Relaxed structures: Fdd2 Ag2O3(010) on P63/mmc WSe2(0001)

4 cells of Ag2O3(010) on 8 of WSe2(0001), with [101] along [1-100]; the film is strained by +4.3% and −4.7% in the plane and +0.0% along its normal. The learned potential PET-MAD placed the film on the substrate, for up to three pairs of terminations. DFT then relaxed up to 6 Å on each side of the interface, with the rest of the substrate held and the rest of the film rigid, and the same atoms of each slab alone.

The interface (56 Ag, 84 O, 64 Se and 32 W atoms), relaxed in r2SCAN+rVV10:
236
Lattice="0 5.7146 0 -13.1973 0 0 0 0 60.48" pbc="T T F"
Se -11.541 0.946 6.783
Se -8.242 0.946 6.783
Se -4.942 0.946 6.783
Se -1.643 0.946 6.783
Se -13.191 3.803 6.783
Se -9.892 3.803 6.783
Se -6.592 3.803 6.783
Se -3.293 3.803 6.783
W -13.194 1.898 8.447
W -9.894 1.898 8.447
W -6.595 1.898 8.447
W -3.296 1.898 8.447
W -11.544 4.755 8.447
W -8.245 4.755 8.447
W -4.945 4.755 8.447
W -1.646 4.755 8.447
Se -11.544 0.945 10.107
Se -8.245 0.945 10.107
Se -4.945 0.945 10.107
Se -1.646 0.945 10.107
Se -13.193 3.803 10.107
Se -9.894 3.803 10.107
Se -6.595 3.803 10.107
Se -3.296 3.803 10.107
Se -9.898 1.905 13.423
Se -6.599 1.905 13.423
Se -3.299 1.905 13.423
Se 0 1.905 13.423
Se -11.548 4.762 13.423
Se -8.248 4.762 13.423
Se -4.949 4.762 13.423
Se -1.65 4.762 13.423
W -11.548 0.952 15.089
W -8.248 0.952 15.089
W -4.949 0.952 15.089
W -1.65 0.952 15.089
W -9.898 3.81 15.089
W -6.599 3.81 15.089
W -3.299 3.81 15.089
W 0 3.81 15.089
Se -9.898 1.905 16.756
Se -6.599 1.905 16.756
Se -3.299 1.905 16.756
Se 0 1.905 16.756
Se -11.548 4.762 16.756
Se -8.248 4.762 16.756
Se -4.949 4.762 16.756
Se -1.65 4.762 16.756
Se -11.548 0.952 19.965
Se -8.248 0.952 19.965
Se -4.949 0.952 19.965
Se -1.65 0.952 19.965
Se -9.898 3.81 19.965
Se -6.599 3.81 19.965
Se -3.299 3.81 19.965
Se 0 3.81 19.965
W -9.898 1.905 21.631
W -6.599 1.905 21.631
W -3.299 1.905 21.631
W 0 1.905 21.631
W -11.548 4.762 21.631
W -8.248 4.762 21.631
W -4.949 4.762 21.631
W -1.65 4.762 21.631
Se -11.548 0.952 23.297
Se -8.248 0.952 23.297
Se -4.949 0.952 23.297
Se -1.65 0.952 23.297
Se -9.898 3.81 23.297
Se -6.599 3.81 23.297
Se -3.299 3.81 23.297
Se 0 3.81 23.297
Se -6.611 1.813 26.556
Se -3.329 1.807 26.586
Se -0.049 1.802 26.584
Se -11.592 4.647 26.551
Se -8.271 4.67 26.553
Se -4.97 4.676 26.591
Se -1.671 4.662 26.589
Se -9.924 1.802 26.654
W -11.637 0.792 28.246
W -6.647 3.703 28.228
W -9.932 3.788 28.247
W -8.199 0.823 28.254
W -1.692 0.849 28.259
W -4.99 0.885 28.256
W -3.313 3.706 28.252
W -0.013 3.706 28.258
Se -9.928 1.798 29.777
Se -6.618 1.83 29.945
Se -3.335 1.811 29.937
Se -0.042 1.784 29.915
Se -8.266 4.662 29.937
Se -4.989 4.664 29.87
Se -1.674 4.659 29.926
Se -11.585 4.643 29.952
O -9.989 1.741 31.463
O -6.529 0.305 32.21
O -0.2 3.357 32.305
O -3.55 4.671 32.342
Ag -12.526 1.61 32.73
Ag -2.636 2.924 32.705
Ag -5.805 4.252 32.662
Ag -9.518 5.271 32.762
O -1.738 1.159 32.884
O -4.915 2.468 32.861
O -11.676 5.532 32.889
O -7.91 3.872 32.99
Ag -3.243 0.233 33.836
Ag -6.448 1.524 33.761
Ag -13.168 4.574 33.813
Ag -9.333 2.744 33.911
O -8.281 0.817 34.256
O -11.296 2.213 34.283
O -1.672 3.793 34.46
O -4.946 5.234 34.521
O -13.128 0.185 35.342
O -3.213 1.593 35.349
O -6.501 2.942 35.295
O -9.842 4.445 35.314
Ag -11.34 0.961 35.854
Ag -1.462 2.424 35.891
Ag -4.775 3.845 35.901
Ag -8.121 5.298 35.874
O -6.51 0.48 36.513
O -9.75 1.917 36.484
O -13.052 3.351 36.504
O -3.187 4.768 36.569
Ag -7.226 2.215 37.048
Ag -10.531 3.643 37.041
Ag -3.932 0.791 37.071
Ag -0.627 5.075 37.062
O -1.392 1.224 37.497
O -4.692 2.652 37.497
O -7.991 4.081 37.497
O -11.29 5.509 37.497
O -7.99 1.222 38.672
O -11.289 2.65 38.672
O -1.391 4.079 38.672
O -4.691 5.508 38.672
Ag -10.469 0.781 39.083
Ag -0.571 2.21 39.083
Ag -3.871 3.638 39.083
Ag -7.17 5.067 39.083
O -12.999 0.483 39.662
O -3.101 1.911 39.662
O -6.4 3.34 39.662
O -9.699 4.769 39.662
Ag -4.707 0.985 40.311
Ag -8.006 2.413 40.311
Ag -11.305 3.842 40.311
Ag -1.407 5.271 40.311
O -6.518 0.188 40.795
O -9.818 1.616 40.795
O -13.117 3.045 40.795
O -3.219 4.473 40.795
O -1.572 0.902 41.819
O -4.871 2.331 41.819
O -8.171 3.76 41.819
O -11.47 5.188 41.819
Ag -9.66 0.273 42.308
Ag -12.96 1.702 42.308
Ag -3.062 3.131 42.308
Ag -6.361 4.559 42.308
O -8.05 1.197 42.956
O -11.349 2.626 42.956
O -1.451 4.054 42.956
O -4.751 5.483 42.956
Ag -2.228 0.067 43.531
Ag -5.527 1.496 43.531
Ag -8.827 2.924 43.531
Ag -12.126 4.353 43.531
O -12.94 0.509 43.944
O -3.042 1.938 43.944
O -6.341 3.366 43.944
O -9.641 4.795 43.944
O -6.34 0.507 45.119
O -9.639 1.936 45.119
O -12.939 3.365 45.119
O -3.041 4.793 45.119
Ag -8.82 0.067 45.53
Ag -12.119 1.495 45.53
Ag -2.221 2.924 45.53
Ag -5.52 4.353 45.53
O -1.451 1.197 46.109
O -4.75 2.626 46.109
O -8.05 4.054 46.109
O -11.349 5.483 46.109
Ag -3.057 0.271 46.758
Ag -6.356 1.699 46.758
Ag -9.655 3.128 46.758
Ag -12.955 4.556 46.758
O -8.168 0.902 47.242
O -11.467 2.33 47.242
O -1.569 3.759 47.242
O -4.869 5.188 47.242
O -13.12 0.188 48.266
O -3.222 1.617 48.266
O -6.521 3.045 48.266
O -9.82 4.474 48.266
Ag -11.326 0.988 48.768
Ag -1.428 2.417 48.768
Ag -4.728 3.846 48.768
Ag -8.027 5.274 48.768
O -6.441 0.513 49.405
O -9.74 1.942 49.405
O -13.039 3.37 49.405
O -3.141 4.799 49.405
Ag -3.918 0.806 49.98
Ag -7.217 2.235 49.98
Ag -10.516 3.663 49.98
Ag -0.618 5.092 49.98
O -1.381 1.25 50.432
O -4.681 2.679 50.432
O -7.98 4.107 50.432
O -11.279 5.536 50.432
O -8.06 1.27 51.532
O -11.359 2.699 51.532
O -1.461 4.128 51.532
O -4.76 5.556 51.532
Ag -10.546 0.876 52.062
Ag -0.648 2.305 52.062
Ag -3.948 3.733 52.062
Ag -7.247 5.162 52.062
O -13.065 0.575 52.789
O -3.167 2.004 52.789
O -6.466 3.433 52.789
O -9.765 4.861 52.789
Ag -4.879 1.133 53.19
Ag -8.178 2.562 53.19
Ag -11.478 3.991 53.19
Ag -1.58 5.419 53.19
O -6.66 0.45 53.661
O -9.959 1.879 53.661
O -0.061 3.307 53.661
O -3.36 4.736 53.661

The strained slab of Fdd2 Ag2O3(010) alone (56 Ag and 84 O atoms), relaxed in r2SCAN+rVV10:
140
Lattice="0 5.7146 0 -13.1973 0 0 0 0 34.56" pbc="T T F"
O -6.567 0.375 6.577
O -9.709 1.773 6.567
O -3.586 4.696 6.587
O -0.524 3.344 6.673
Ag -2.724 2.927 6.92
Ag -5.824 4.312 6.948
Ag -8.964 0.042 6.997
O -1.853 1.144 7.054
Ag -12.852 1.601 7.214
O -4.935 2.546 7.155
O -8.118 3.979 7.219
O -11.951 5.576 7.303
Ag -3.277 0.197 8.133
Ag -6.413 1.58 8.134
Ag -9.698 3.014 8.08
Ag -0.189 4.572 8.184
O -11.491 2.288 8.65
O -8.162 0.849 8.773
O -1.825 3.765 8.906
O -4.953 5.176 8.853
O -9.799 4.37 9.634
O -13.189 0.16 9.719
O -3.247 1.527 9.684
O -6.488 2.937 9.668
Ag -11.375 0.932 10.186
Ag -8.057 5.207 10.234
Ag -1.517 2.391 10.27
Ag -4.759 3.802 10.258
O -9.783 1.865 10.83
O -6.484 0.429 10.91
O -13.102 3.31 10.881
O -3.196 4.731 10.952
Ag -3.946 0.745 11.429
Ag -7.231 2.164 11.413
Ag -10.545 3.591 11.382
Ag -0.648 5.038 11.435
O -1.402 1.175 11.856
O -4.701 2.604 11.856
O -8.001 4.033 11.856
O -11.3 5.461 11.856
O -7.999 1.174 13.031
O -11.299 2.602 13.031
O -1.401 4.031 13.031
O -4.7 5.46 13.031
Ag -10.479 0.733 13.442
Ag -0.581 2.161 13.442
Ag -3.88 3.59 13.442
Ag -7.179 5.019 13.442
O -13.008 0.434 14.021
O -3.11 1.863 14.021
O -6.409 3.292 14.021
O -9.709 4.72 14.021
Ag -4.716 0.937 14.67
Ag -8.015 2.365 14.67
Ag -11.315 3.794 14.67
Ag -1.417 5.223 14.67
O -6.528 0.139 15.154
O -9.827 1.568 15.154
O -13.126 2.997 15.154
O -3.228 4.425 15.154
O -1.581 0.854 16.178
O -4.881 2.283 16.178
O -8.18 3.712 16.178
O -11.479 5.14 16.178
Ag -9.67 0.225 16.667
Ag -12.969 1.654 16.667
Ag -3.071 3.082 16.667
Ag -6.37 4.511 16.667
O -8.059 1.149 17.315
O -11.359 2.578 17.315
O -1.461 4.006 17.315
O -4.76 5.435 17.315
Ag -2.237 0.019 17.89
Ag -5.537 1.447 17.89
Ag -8.836 2.876 17.89
Ag -12.135 4.305 17.89
O -12.95 0.461 18.303
O -3.051 1.89 18.303
O -6.351 3.318 18.303
O -9.65 4.747 18.303
O -6.349 0.459 19.478
O -9.649 1.888 19.478
O -12.948 3.317 19.478
O -3.05 4.745 19.478
Ag -8.829 0.018 19.889
Ag -12.128 1.447 19.889
Ag -2.231 2.876 19.889
Ag -5.53 4.304 19.889
O -1.46 1.149 20.468
O -4.76 2.578 20.468
O -8.059 4.006 20.468
O -11.358 5.435 20.468
Ag -3.066 0.222 21.117
Ag -6.365 1.651 21.117
Ag -9.665 3.08 21.117
Ag -12.964 4.508 21.117
O -8.177 0.854 21.601
O -11.477 2.282 21.601
O -1.579 3.711 21.601
O -4.878 5.14 21.601
O -13.129 0.14 22.625
O -3.231 1.569 22.625
O -6.53 2.997 22.625
O -9.83 4.426 22.625
Ag -11.336 0.94 23.127
Ag -1.438 2.369 23.127
Ag -4.737 3.797 23.127
Ag -8.036 5.226 23.127
O -6.45 0.465 23.764
O -9.749 1.893 23.764
O -13.049 3.322 23.764
O -3.151 4.751 23.764
Ag -3.927 0.758 24.339
Ag -7.226 2.187 24.339
Ag -10.526 3.615 24.339
Ag -0.628 5.044 24.339
O -1.391 1.202 24.791
O -4.69 2.63 24.791
O -7.989 4.059 24.791
O -11.289 5.488 24.791
O -8.069 1.222 25.891
O -11.368 2.651 25.891
O -1.47 4.08 25.891
O -4.77 5.508 25.891
Ag -10.556 0.828 26.421
Ag -0.658 2.256 26.421
Ag -3.957 3.685 26.421
Ag -7.256 5.114 26.421
O -13.074 0.527 27.148
O -3.176 1.956 27.148
O -6.475 3.385 27.148
O -9.775 4.813 27.148
Ag -4.889 1.085 27.549
Ag -8.188 2.514 27.549
Ag -11.487 3.942 27.549
Ag -1.589 5.371 27.549
O -6.669 0.402 28.02
O -9.968 1.83 28.02
O -0.07 3.259 28.02
O -3.37 4.688 28.02
